Relaxed structures from a DFT study of vanadium (V, which isn't a vacancy) on Al's site in Al7BN8 (Cm)

They can include metastable forms and reference structures, such as a clean host or a free molecule. Learned potentials proposed many of the starting structures, and made any amorphous part.

A periodic cell (Al104B15N120V, charge -3, atomic moments summing to 2.5 μB), relaxed in r2SCAN:
240
Lattice="9.7746 -9.1373 5.2844 -9.7746 -9.1373 -5.2844 4.8652 -9.1373 -10.5552" pbc="T T T"
Al -4.763 -16.743 -13.151
Al -0.055 -13.763 -13.177
Al 0.059 -22.851 -13.143
N -1.853 -19.76 -13.078
Al 0.045 -19.778 -13.147
Al -0.042 -16.722 -13.125
N -1.863 -17.087 -12.788
Al -2.339 -15.241 -12.449
N 0.811 -21.319 -12.299
N 0.645 -18.271 -12.283
N -4.22 -15.22 -12.278
N 0.844 -15.228 -12.283
B -2.445 -18.305 -12.2
N 2.976 -21.313 -10.692
N 2.98 -15.231 -10.676
N 3.139 -24.35 -10.559
N -1.931 -18.345 -10.559
Al -0.04 -18.283 -10.574
Al -4.875 -15.226 -10.584
N -1.772 -15.21 -10.586
Al 0.092 -15.227 -10.563
Al -0.032 -12.183 -10.582
N 3.12 -12.191 -10.556
N -1.929 -12.133 -10.634
Al 0.12 -21.323 -10.541
N 3.124 -18.268 -10.549
Al 2.514 -22.877 -9.654
Al 2.487 -19.764 -9.664
N 0.591 -16.778 -9.653
Al 2.469 -16.782 -9.666
Al -2.399 -16.711 -9.692
Al -2.405 -13.731 -9.69
N 0.596 -13.68 -9.652
Al 2.474 -13.676 -9.666
N 0.61 -10.687 -9.653
Al 2.494 -10.691 -9.671
N 5.413 -25.914 -9.641
N 5.485 -22.81 -9.641
N 0.61 -19.777 -9.643
N 5.478 -19.814 -9.64
N -4.287 -16.726 -9.645
N 5.487 -16.728 -9.644
N -4.289 -13.72 -9.647
N 5.486 -13.734 -9.646
N 5.478 -10.647 -9.641
Al 4.988 -22.852 -7.862
Al 0.065 -19.818 -7.87
Al 4.941 -19.771 -7.862
Al 9.817 -19.823 -7.862
Al 4.939 -16.757 -7.869
Al 0.05 -16.74 -7.881
Al 9.835 -16.745 -7.859
Al -4.821 -13.688 -7.874
Al 0.052 -13.711 -7.882
Al 4.942 -13.696 -7.87
Al -4.842 -10.655 -7.858
Al 4.952 -10.675 -7.861
Al 0.07 -10.64 -7.877
N 3.044 -22.969 -7.802
N 7.909 -19.843 -7.798
N 3.022 -19.666 -7.815
N 3.021 -16.875 -7.824
N -1.866 -16.616 -7.814
N 7.915 -16.612 -7.805
N 7.914 -13.854 -7.802
N -1.865 -13.826 -7.817
N 3.024 -13.58 -7.824
N -6.753 -10.799 -7.829
N 3.025 -10.786 -7.818
N -1.847 -10.522 -7.801
N 3.042 -7.48 -7.782
N 7.85 -22.504 -7.695
N 10.397 -21.351 -7.016
N 0.661 -21.323 -7
Al 2.506 -21.326 -6.994
N 5.662 -21.274 -6.999
B 7.321 -21.272 -6.982
N 0.803 -18.275 -7.033
B 2.441 -18.282 -7.017
N 5.529 -18.255 -6.996
N 10.58 -18.281 -7.021
Al 7.375 -18.244 -6.977
N -4.075 -15.224 -7.028
B -2.442 -15.226 -7.019
N 0.64 -15.226 -7.018
Al 2.481 -15.227 -7.015
N 5.698 -15.229 -7.026
B 7.342 -15.228 -7.014
N 10.425 -15.229 -7.002
B -7.322 -12.176 -7.01
N -4.24 -12.175 -7.006
Al -2.399 -12.174 -7.001
N 0.807 -12.177 -7.036
B 2.445 -12.165 -7.023
N 5.531 -12.199 -6.996
Al 7.377 -12.212 -6.979
N 5.669 -9.179 -6.98
N -4.05 -9.132 -7.029
B -2.434 -9.131 -7.002
N 0.662 -9.138 -6.997
Al 2.51 -9.129 -6.986
N 2.966 -18.28 -5.431
N 12.75 -18.284 -5.42
N -1.921 -15.224 -5.412
N 7.875 -15.232 -5.403
N -6.803 -12.198 -5.418
N 2.967 -12.168 -5.441
N -1.904 -9.128 -5.401
N 2.988 -6.091 -5.399
N 3.121 -21.319 -5.261
Al 5 -21.305 -5.255
Al 0.112 -18.278 -5.274
Al 4.868 -18.262 -5.28
Al 9.905 -18.268 -5.257
Al -0.021 -15.226 -5.299
N 3.123 -15.225 -5.296
Al 5.004 -15.229 -5.267
Al 9.783 -15.232 -5.276
Al -4.909 -12.17 -5.287
N -1.759 -12.175 -5.275
Al 0.114 -12.172 -5.28
Al 4.87 -12.194 -5.283
N -6.601 -9.223 -5.327
Al -4.781 -9.154 -5.274
Al -0.008 -9.128 -5.282
Al 0.119 -6.096 -5.258
N 8.02 -18.255 -5.249
N 8.014 -12.205 -5.244
N 3.123 -9.141 -5.247
Al 5.003 -9.149 -5.245
N 0.603 -19.822 -4.371
Al 2.484 -19.829 -4.374
N 5.479 -19.753 -4.351
Al 7.366 -19.74 -4.351
Al -2.397 -16.785 -4.378
N 5.502 -16.769 -4.365
Al 7.381 -16.771 -4.359
N 0.597 -16.727 -4.391
Al 2.482 -16.724 -4.404
N 10.416 -16.726 -4.358
Al 12.329 -16.713 -4.367
N -4.282 -13.678 -4.373
Al -2.399 -13.664 -4.381
N 0.594 -13.723 -4.396
Al 2.476 -13.717 -4.429
N 5.504 -13.689 -4.367
Al 7.38 -13.693 -4.359
N 10.394 -13.731 -4.355
N -4.255 -10.696 -4.365
Al -2.392 -10.684 -4.374
Al -7.274 -10.595 -4.362
N 0.606 -10.633 -4.366
Al 2.489 -10.632 -4.364
N -4.324 -7.608 -4.371
Al -2.444 -7.581 -4.367
N 0.621 -7.638 -4.361
Al 2.5 -7.64 -4.371
N 0.616 -4.547 -4.364
Al 2.498 -4.542 -4.375
N 5.47 -10.709 -4.34
Al 7.358 -10.735 -4.321
V -7.055 -7.431 -4.24
Al 0.072 -16.76 -2.598
Al 9.862 -16.759 -2.584
N 3.041 -16.653 -2.61
Al 4.944 -16.732 -2.578
N 3.037 -13.756 -2.648
Al 0.065 -13.685 -2.606
Al 4.943 -13.724 -2.586
Al 9.849 -13.7 -2.579
Al 0.074 -10.673 -2.583
Al 4.939 -10.661 -2.567
Al 0.067 -7.602 -2.59
Al 4.959 -7.624 -2.589
Al 0.072 -4.581 -2.586
N -1.851 -16.88 -2.543
N 7.941 -16.868 -2.52
N -1.852 -13.569 -2.544
N 7.931 -13.589 -2.514
N -1.838 -10.779 -2.534
N 7.92 -10.809 -2.494
N 3.026 -10.531 -2.511
N 3.044 -7.738 -2.526
N -1.84 -7.493 -2.538
N -1.83 -4.697 -2.532
N 3.039 -4.455 -2.533
N 0.793 -15.214 -1.803
B 2.455 -15.168 -1.8
N 0.655 -18.274 -1.742
Al 2.5 -18.249 -1.703
Al -2.367 -15.225 -1.716
N 5.546 -15.228 -1.712
Al 7.375 -15.231 -1.692
N 10.594 -15.227 -1.728
B 12.239 -15.238 -1.719
B -2.427 -12.177 -1.729
N 0.658 -12.182 -1.728
Al 2.502 -12.207 -1.688
N 5.704 -12.188 -1.73
B 7.338 -12.188 -1.701
Al -2.395 -9.131 -1.719
N 0.821 -9.134 -1.747
B 2.453 -9.145 -1.723
N 5.538 -9.139 -1.721
Al 7.38 -9.138 -1.717
B -2.437 -6.09 -1.726
N 0.663 -6.094 -1.723
Al 2.503 -6.094 -1.713
Al -2.407 -3.064 -1.724
N 0.82 -3.049 -1.75
N 2.989 -15.076 -0.429
N 7.878 -12.188 -0.117
N 2.978 -9.142 -0.127
Al 0.038 -18.258 -0.002
Al 0.197 -15.237 0.01
Al 4.803 -15.199 0.025
N 8.018 -15.236 0.035
Al 0.021 -12.194 -0.001
N 3.125 -12.206 0.046
Al 4.99 -12.193 0.029
Al 9.77 -12.188 0
Al 0.133 -9.139 0.011
Al 4.875 -9.143 -0.003
N 8.01 -9.139 0.013
Al 0.003 -6.093 -0.007
N 3.134 -6.097 0.015
Al 5.01 -6.089 0.013
Al 0.135 -3.043 0.009
N 5.522 -13.708 0.913
Al 7.371 -13.74 0.919
Al 2.497 -10.715 0.923
N 5.499 -10.633 0.912
Al 7.376 -10.636 0.907
Al 2.502 -7.59 0.906
N 5.494 -7.639 0.91
Al 2.501 -4.598 0.903
Al 2.544 -13.823 0.977
Al 9.843 -10.647 2.698
N 7.924 -10.548 2.747
B 7.349 -9.146 3.558

A periodic cell (Al104B15N120V, charge -1, atomic moments summing to 2.3 μB), relaxed in r2SCAN:
240
Lattice="9.7746 -9.1373 5.2844 -9.7746 -9.1373 -5.2844 4.8652 -9.1373 -10.5552" pbc="T T T"
Al 0.057 -22.854 -13.138
Al 0.052 -19.791 -13.136
N -1.854 -19.699 -13.079
Al 0.051 -16.771 -13.087
Al -4.805 -16.733 -13.148
Al 0.041 -13.69 -13.135
N -1.822 -16.949 -12.859
N 0.811 -21.324 -12.293
N 0.659 -18.294 -12.258
N -4.245 -15.221 -12.265
Al -2.399 -15.23 -12.299
N 0.807 -15.22 -12.286
B -2.432 -18.255 -12.218
N 2.97 -21.316 -10.682
N 2.967 -15.227 -10.678
N -1.919 -12.166 -10.666
N -1.921 -18.306 -10.613
Al -4.898 -15.225 -10.557
Al 4.865 -15.228 -10.553
Al -0.021 -12.176 -10.557
N 3.128 -24.355 -10.544
Al 0.119 -21.32 -10.536
Al -0.026 -18.284 -10.547
N 3.126 -18.271 -10.534
N -1.774 -15.21 -10.533
Al 0.095 -15.223 -10.535
N 3.122 -12.183 -10.538
Al 2.477 -16.781 -9.651
Al -2.401 -16.713 -9.652
Al 2.493 -10.685 -9.651
N 5.443 -25.912 -9.633
Al 2.494 -22.875 -9.648
N 5.478 -22.809 -9.634
N 0.609 -19.777 -9.631
Al 2.488 -19.766 -9.647
N 5.482 -19.818 -9.633
N 0.596 -16.775 -9.641
N -4.284 -16.724 -9.635
N 5.486 -16.724 -9.634
N -4.288 -13.722 -9.635
Al -2.407 -13.728 -9.649
N 0.6 -13.675 -9.639
Al 2.48 -13.67 -9.65
N 5.483 -13.732 -9.636
N 0.608 -10.681 -9.638
N 5.481 -10.639 -9.633
Al 4.954 -22.857 -7.857
Al 0.064 -19.811 -7.857
Al 4.948 -19.785 -7.854
Al 9.828 -19.806 -7.852
Al 4.946 -16.76 -7.857
Al 0.06 -16.737 -7.863
Al 9.833 -16.739 -7.855
Al -4.824 -13.688 -7.861
Al 0.061 -13.711 -7.863
Al 4.947 -13.691 -7.858
Al -4.83 -10.664 -7.862
Al 4.959 -10.661 -7.852
Al 0.068 -10.642 -7.862
N 3.03 -22.967 -7.8
N 7.913 -22.664 -7.765
N 7.913 -19.904 -7.793
N 3.03 -19.671 -7.803
N 3.028 -16.874 -7.808
N -1.856 -16.62 -7.799
N 7.915 -16.624 -7.798
N -1.856 -13.823 -7.8
N 7.913 -13.837 -7.796
N 3.029 -13.577 -7.807
N -6.744 -10.794 -7.824
N 3.033 -10.778 -7.804
N -1.85 -10.527 -7.8
N 3.028 -7.483 -7.788
N 0.655 -21.319 -6.993
Al 2.496 -21.322 -6.986
N 5.696 -21.312 -7.009
B 7.335 -21.314 -6.99
N 10.419 -21.315 -6.987
N 0.812 -18.272 -7.021
B 2.446 -18.275 -7.003
N 5.536 -18.27 -6.994
Al 7.379 -18.268 -6.976
N 10.583 -18.271 -7.013
N -4.071 -15.224 -7.017
B -2.439 -15.224 -7.001
N 0.65 -15.225 -7.001
Al 2.491 -15.226 -6.993
N 5.7 -15.227 -7.016
B 7.335 -15.227 -6.999
N 10.423 -15.228 -6.994
B -7.322 -12.181 -7.007
N -4.235 -12.175 -6.997
Al -2.394 -12.175 -6.986
N 0.815 -12.177 -7.022
B 2.449 -12.17 -7.006
N 5.536 -12.184 -6.992
Al 7.379 -12.185 -6.978
N -4.059 -9.13 -7.026
B -2.438 -9.131 -7.005
N 0.653 -9.135 -6.99
Al 2.499 -9.131 -6.979
N 5.697 -9.138 -6.992
N 2.972 -18.274 -5.411
N 12.747 -18.277 -5.405
N -1.912 -15.224 -5.403
N 7.868 -15.23 -5.398
N -6.796 -12.196 -5.408
N 2.973 -12.173 -5.415
N -1.921 -9.125 -5.396
N 2.973 -6.089 -5.393
N 3.127 -21.32 -5.259
Al 5.005 -21.315 -5.256
Al 0.121 -18.272 -5.261
Al 4.873 -18.27 -5.279
N 8.021 -18.267 -5.251
Al 9.902 -18.269 -5.253
Al -0.013 -15.224 -5.284
N 3.13 -15.225 -5.271
Al 5.008 -15.226 -5.26
Al 9.771 -15.229 -5.274
Al -4.9 -12.177 -5.28
N -1.754 -12.176 -5.262
Al 0.122 -12.175 -5.265
Al 4.873 -12.182 -5.279
N -6.614 -9.207 -5.312
Al -4.768 -9.154 -5.273
Al -9.749 -9.124 -5.281
Al -0.016 -9.129 -5.277
Al 0.114 -6.092 -5.256
N 8.015 -12.188 -5.247
N 3.128 -9.135 -5.248
Al 5.006 -9.137 -5.247
N 0.607 -19.821 -4.365
Al 2.488 -19.828 -4.373
N 5.491 -19.764 -4.355
Al 7.373 -19.755 -4.36
Al -2.391 -16.781 -4.369
N 5.501 -16.774 -4.365
Al 7.38 -16.779 -4.364
N 0.607 -16.722 -4.37
Al 2.49 -16.717 -4.378
N 10.396 -16.724 -4.355
Al 12.294 -16.715 -4.362
N -4.275 -13.677 -4.363
Al -2.393 -13.668 -4.372
N 0.604 -13.724 -4.372
Al 2.486 -13.725 -4.396
N 5.502 -13.679 -4.366
Al 7.38 -13.679 -4.364
N 10.382 -13.73 -4.352
N -4.262 -10.689 -4.356
Al -2.391 -10.69 -4.366
Al -7.279 -10.626 -4.371
N 0.607 -10.63 -4.361
Al 2.49 -10.626 -4.364
N -4.351 -7.582 -4.353
Al -2.434 -7.577 -4.364
N 0.607 -7.636 -4.357
Al 2.49 -7.643 -4.364
N 0.605 -4.544 -4.359
Al 2.49 -4.536 -4.367
N 5.483 -10.692 -4.345
Al 7.367 -10.71 -4.34
V -7.094 -7.531 -4.284
Al 0.08 -16.754 -2.583
Al 9.853 -16.761 -2.579
Al 4.951 -16.737 -2.587
N 3.044 -16.635 -2.558
N 3.04 -13.791 -2.584
Al 0.073 -13.69 -2.587
Al 4.952 -13.712 -2.591
Al 9.845 -13.693 -2.575
Al 0.077 -10.671 -2.58
Al 4.948 -10.65 -2.57
Al 0.063 -7.601 -2.583
Al 4.955 -7.622 -2.576
Al 0.071 -4.578 -2.58
N -1.843 -16.874 -2.53
N 7.934 -16.874 -2.521
N -1.845 -13.575 -2.531
N 7.928 -13.58 -2.517
N -1.837 -10.785 -2.526
N 7.92 -10.793 -2.504
N 3.033 -10.529 -2.516
N 3.037 -7.737 -2.519
N -1.86 -7.489 -2.528
N -1.845 -4.692 -2.522
N 3.034 -4.447 -2.523
N 0.817 -15.214 -1.757
N 0.657 -18.272 -1.729
Al 2.497 -18.269 -1.714
Al -2.373 -15.225 -1.708
B 2.465 -15.175 -1.747
N 5.557 -15.225 -1.734
Al 7.391 -15.228 -1.706
N 10.586 -15.226 -1.726
B 12.224 -15.232 -1.711
B -2.426 -12.185 -1.722
N 0.662 -12.181 -1.719
Al 2.504 -12.187 -1.696
N 5.704 -12.185 -1.73
B 7.337 -12.182 -1.708
Al -2.376 -9.145 -1.704
N 0.819 -9.132 -1.737
B 2.453 -9.135 -1.719
N 5.541 -9.135 -1.712
Al 7.382 -9.134 -1.703
B -2.436 -6.084 -1.717
N 0.655 -6.092 -1.716
Al 2.498 -6.091 -1.704
Al -2.382 -3.041 -1.708
N 0.82 -3.045 -1.74
N 3.012 -15.092 -0.291
N 7.866 -12.185 -0.113
N 2.98 -9.134 -0.119
Al 0.161 -15.235 0.025
Al 4.868 -15.194 -0.027
N 8.005 -15.232 0.032
Al 0.007 -12.184 0
N 3.13 -12.179 0.035
Al 5 -12.182 0.029
Al 9.764 -12.183 0.005
Al 0.136 -9.136 0.023
Al 4.879 -9.138 0.004
N 8.019 -9.135 0.023
N 3.138 -6.094 0.022
Al 5.015 -6.088 0.024
Al 0.135 -3.043 0.021
Al 2.501 -13.719 0.926
N 5.502 -13.725 0.928
Al 7.377 -13.734 0.921
Al 2.498 -10.695 0.919
N 5.501 -10.632 0.924
Al 7.381 -10.627 0.914
Al 2.501 -7.582 0.914
N 5.501 -7.638 0.92
Al 2.5 -4.601 0.912
Al 9.847 -10.645 2.701
N 7.93 -10.535 2.755
B 7.352 -9.134 3.564

A periodic cell (Al104B15N120V, charge +1, atomic moments summing to 0.9 μB), relaxed in r2SCAN:
240
Lattice="9.7746 -9.1373 5.2844 -9.7746 -9.1373 -5.2844 4.8652 -9.1373 -10.5552" pbc="T T T"
Al 0.061 -22.856 -13.137
Al 0.063 -19.79 -13.132
N -1.861 -19.676 -13.072
N -1.854 -16.899 -13.057
Al 0.098 -16.755 -13.124
Al -4.817 -16.739 -13.114
Al 0.069 -13.688 -13.135
N 0.81 -21.321 -12.292
N 0.646 -18.275 -12.27
N -4.227 -15.225 -12.272
N 0.812 -15.221 -12.288
B -2.458 -18.333 -12.249
Al -2.393 -15.198 -12.248
N 2.971 -21.324 -10.678
N -1.917 -18.286 -10.678
N 2.97 -15.227 -10.677
N -1.913 -12.183 -10.681
Al -0.014 -18.28 -10.552
Al -4.897 -15.227 -10.554
Al -0.012 -12.18 -10.557
N 3.143 -24.372 -10.533
Al 0.122 -21.324 -10.534
N 3.127 -18.275 -10.534
N -1.754 -15.232 -10.534
Al 0.125 -15.227 -10.528
N 3.129 -12.178 -10.534
N 5.539 -25.902 -9.629
Al 2.489 -22.878 -9.645
N 5.5 -22.812 -9.634
N 0.607 -19.775 -9.636
Al 2.488 -19.766 -9.645
N 5.492 -19.823 -9.635
N 0.603 -16.78 -9.638
Al 2.486 -16.785 -9.645
N -4.278 -16.727 -9.642
Al -2.399 -16.724 -9.644
N 5.488 -16.725 -9.636
N -4.275 -13.73 -9.641
Al -2.394 -13.736 -9.642
N 0.606 -13.677 -9.637
Al 2.487 -13.67 -9.646
N 5.49 -13.728 -9.634
N 0.606 -10.682 -9.638
Al 2.485 -10.691 -9.645
N 5.491 -10.629 -9.632
Al 4.952 -22.851 -7.855
Al 0.07 -19.811 -7.857
Al 4.951 -19.784 -7.857
Al 9.836 -19.805 -7.852
Al 4.95 -16.763 -7.858
Al 0.068 -16.741 -7.858
Al 9.835 -16.739 -7.853
Al -4.813 -13.692 -7.862
Al 0.069 -13.716 -7.858
Al 4.949 -13.698 -7.857
Al -4.811 -10.672 -7.867
Al 4.945 -10.681 -7.853
Al 0.07 -10.647 -7.86
N 3.039 -22.97 -7.8
N 7.926 -22.716 -7.796
N 7.917 -19.923 -7.799
N 3.035 -19.673 -7.801
N 3.033 -16.878 -7.802
N -1.85 -16.628 -7.803
N 7.917 -16.627 -7.798
N -1.849 -13.831 -7.801
N 7.918 -13.833 -7.8
N 3.032 -13.58 -7.802
N -6.73 -10.779 -7.804
N 3.034 -10.784 -7.801
N -1.848 -10.533 -7.804
N 3.048 -7.494 -7.805
N 0.658 -21.322 -6.993
Al 2.498 -21.32 -6.982
N 5.706 -21.319 -7.014
B 7.334 -21.308 -6.989
N 10.425 -21.316 -6.988
N 0.82 -18.276 -7.017
B 2.45 -18.275 -7.001
N 5.541 -18.274 -6.995
Al 7.381 -18.273 -6.98
N 10.589 -18.272 -7.008
N -4.066 -15.228 -7.019
B -2.436 -15.229 -7.001
N 0.656 -15.229 -6.997
Al 2.496 -15.229 -6.988
N 5.704 -15.23 -7.016
B 7.333 -15.232 -6.997
N 10.424 -15.229 -6.987
B -7.317 -12.182 -7.003
N -4.226 -12.18 -6.998
Al -2.385 -12.182 -6.984
N 0.819 -12.182 -7.017
B 2.448 -12.183 -7
N 5.54 -12.188 -6.992
Al 7.38 -12.197 -6.972
N -4.062 -9.133 -7.03
B -2.428 -9.136 -7.01
N 0.654 -9.136 -6.992
Al 2.494 -9.14 -6.981
N 5.701 -9.149 -7.006
N 2.979 -18.276 -5.402
N 12.755 -18.268 -5.388
N -1.907 -15.228 -5.403
N 7.861 -15.231 -5.398
N -6.786 -12.176 -5.402
N 2.977 -12.179 -5.403
N -1.918 -9.135 -5.401
N 2.979 -6.091 -5.4
N 3.137 -21.321 -5.257
Al 5.013 -21.319 -5.255
Al 0.128 -18.275 -5.261
Al 4.88 -18.274 -5.28
N 8.019 -18.272 -5.254
Al 9.894 -18.273 -5.252
Al -0.008 -15.229 -5.282
N 3.134 -15.227 -5.262
Al 5.012 -15.227 -5.261
Al 9.76 -15.228 -5.273
Al -4.884 -12.185 -5.282
N -1.748 -12.184 -5.259
Al 0.129 -12.181 -5.26
Al 4.876 -12.186 -5.277
Al -9.765 -9.146 -5.291
N -6.605 -9.139 -5.264
Al -4.701 -9.145 -5.269
Al -0.01 -9.135 -5.277
N 3.132 -9.136 -5.256
Al 0.128 -6.09 -5.258
N 8.019 -12.187 -5.249
Al 5.006 -9.141 -5.245
N 0.617 -19.821 -4.358
Al 2.497 -19.83 -4.372
N 5.498 -19.771 -4.358
Al 7.379 -19.762 -4.366
Al -2.389 -16.783 -4.371
N 5.497 -16.776 -4.361
Al 7.379 -16.783 -4.365
N 0.615 -16.726 -4.363
Al 2.494 -16.719 -4.383
N 10.381 -16.725 -4.352
Al 12.257 -16.718 -4.36
N -4.269 -13.68 -4.361
Al -2.388 -13.674 -4.37
N 0.614 -13.731 -4.364
Al 2.493 -13.734 -4.38
N 5.499 -13.682 -4.359
Al 7.38 -13.678 -4.363
N 10.385 -13.734 -4.351
N -4.268 -10.688 -4.356
Al -2.381 -10.699 -4.364
N 5.496 -10.69 -4.355
Al 7.377 -10.702 -4.354
Al -7.278 -10.645 -4.357
N 0.61 -10.632 -4.36
Al 2.492 -10.627 -4.367
V -7.195 -7.609 -4.35
N -4.287 -7.584 -4.36
Al -2.38 -7.577 -4.366
N 0.61 -7.638 -4.359
Al 2.492 -7.646 -4.365
N 0.614 -4.543 -4.359
Al 2.495 -4.535 -4.365
Al 0.071 -16.764 -2.59
Al 9.844 -16.762 -2.573
Al 4.963 -16.736 -2.587
Al 0.072 -13.687 -2.59
Al 4.961 -13.715 -2.584
Al 9.845 -13.695 -2.574
Al 0.079 -10.67 -2.58
Al 4.959 -10.647 -2.577
Al 0.076 -7.601 -2.58
Al 4.96 -7.625 -2.578
Al 0.079 -4.578 -2.58
N -1.84 -16.876 -2.525
N 7.927 -16.876 -2.519
N 3.04 -16.62 -2.531
N 3.04 -13.833 -2.533
N -1.841 -13.581 -2.523
N 7.926 -13.58 -2.518
N -1.84 -10.786 -2.522
N 7.926 -10.787 -2.514
N 3.042 -10.534 -2.523
N 3.042 -7.738 -2.522
N -1.847 -7.488 -2.522
N -1.839 -4.692 -2.521
N 3.043 -4.438 -2.519
N 0.83 -15.227 -1.752
B 2.446 -15.227 -1.784
N 0.668 -18.269 -1.716
Al 2.5 -18.27 -1.727
Al -2.376 -15.229 -1.705
N 5.548 -15.227 -1.717
Al 7.394 -15.226 -1.705
N 10.598 -15.229 -1.73
B 12.227 -15.226 -1.712
B -2.424 -12.184 -1.72
N 0.665 -12.183 -1.717
Al 2.504 -12.181 -1.71
N 5.709 -12.184 -1.736
B 7.342 -12.182 -1.715
Al -2.374 -9.141 -1.702
N 0.825 -9.135 -1.738
B 2.456 -9.135 -1.721
N 5.546 -9.137 -1.714
Al 7.387 -9.137 -1.699
B -2.419 -6.085 -1.716
N 0.663 -6.09 -1.717
Al 2.504 -6.089 -1.704
Al -2.375 -3.041 -1.705
N 0.83 -3.042 -1.737
N 2.986 -15.221 -0.155
N 7.87 -12.181 -0.117
N 2.987 -9.134 -0.124
Al 0.147 -15.204 0.007
Al 4.919 -15.214 0
N 8.021 -15.226 0.025
Al 0.004 -12.177 -0.002
N 3.148 -12.18 0.016
Al 5.027 -12.175 0.022
Al 9.77 -12.182 0.007
Al 0.139 -9.137 0.021
Al 4.887 -9.135 0.003
N 8.026 -9.136 0.026
Al 0.006 -6.089 0.001
N 3.144 -6.09 0.02
Al 5.022 -6.091 0.024
Al 0.138 -3.045 0.02
N 5.508 -13.725 0.924
Al 7.395 -13.731 0.919
Al 2.507 -13.643 0.93
Al 2.507 -10.685 0.91
N 5.506 -10.63 0.925
Al 7.388 -10.625 0.917
Al 2.505 -7.58 0.912
N 5.505 -7.639 0.923
Al 2.505 -4.604 0.913
Al 9.851 -10.648 2.702
N 7.937 -10.53 2.763
B 7.352 -9.133 3.562
